Relaxed surfaces of CN4BeB2 (P1)

Miller indices refer to the conventional cell with roughly a = 4.4 Å, b = 5.1 Å, c = 3.5 Å, alpha = 68.5°, beta = 102.1°, gamma = 90.1°. A slab's termination, or an adsorbate's site, needn't be the most stable one. Unless it was free, the lattice is the bulk crystal's, which may come from another functional.

A (001) slab (8 B, 4 Be, 4 C and 16 N atoms), relaxed in r2SCAN+rVV10 with the first 16 atoms held:
32
Lattice="4.382 0 0 -0.0099 5.0277 0 0 0 23.1233" pbc="T T F"
N 0.573 1.27 9.94
C 3.617 1.308 9.947
N 2.988 2.511 9.943
Be 1.419 2.573 9.917
B 1.367 0.087 9.964
N 2.871 0.112 9.956
B 3.648 3.836 9.967
N 0.667 3.905 10
N 4.191 2.551 13.147
N 2.224 3.792 13.15
Be 0.655 3.854 13.124
B 2.894 0.09 13.174
N 4.295 0.159 13.206
B 0.603 1.368 13.171
N 2.107 1.393 13.162
C 2.853 2.589 13.154
C 0.003 0.021 6.725
N 3.756 1.224 6.728
Be 2.188 1.285 6.74
B 0.034 2.55 6.745
B 2.126 3.827 6.739
N 3.631 3.853 6.729
N 1.333 5.011 6.715
N 1.436 2.618 6.77
N 1.463 0.05 16.38
Be 4.276 0.111 16.364
B 2.125 1.375 16.395
N 3.525 1.444 16.409
N 1.338 2.678 16.387
B 4.214 2.652 16.394
N 3.421 3.836 16.381
C 2.083 3.874 16.385
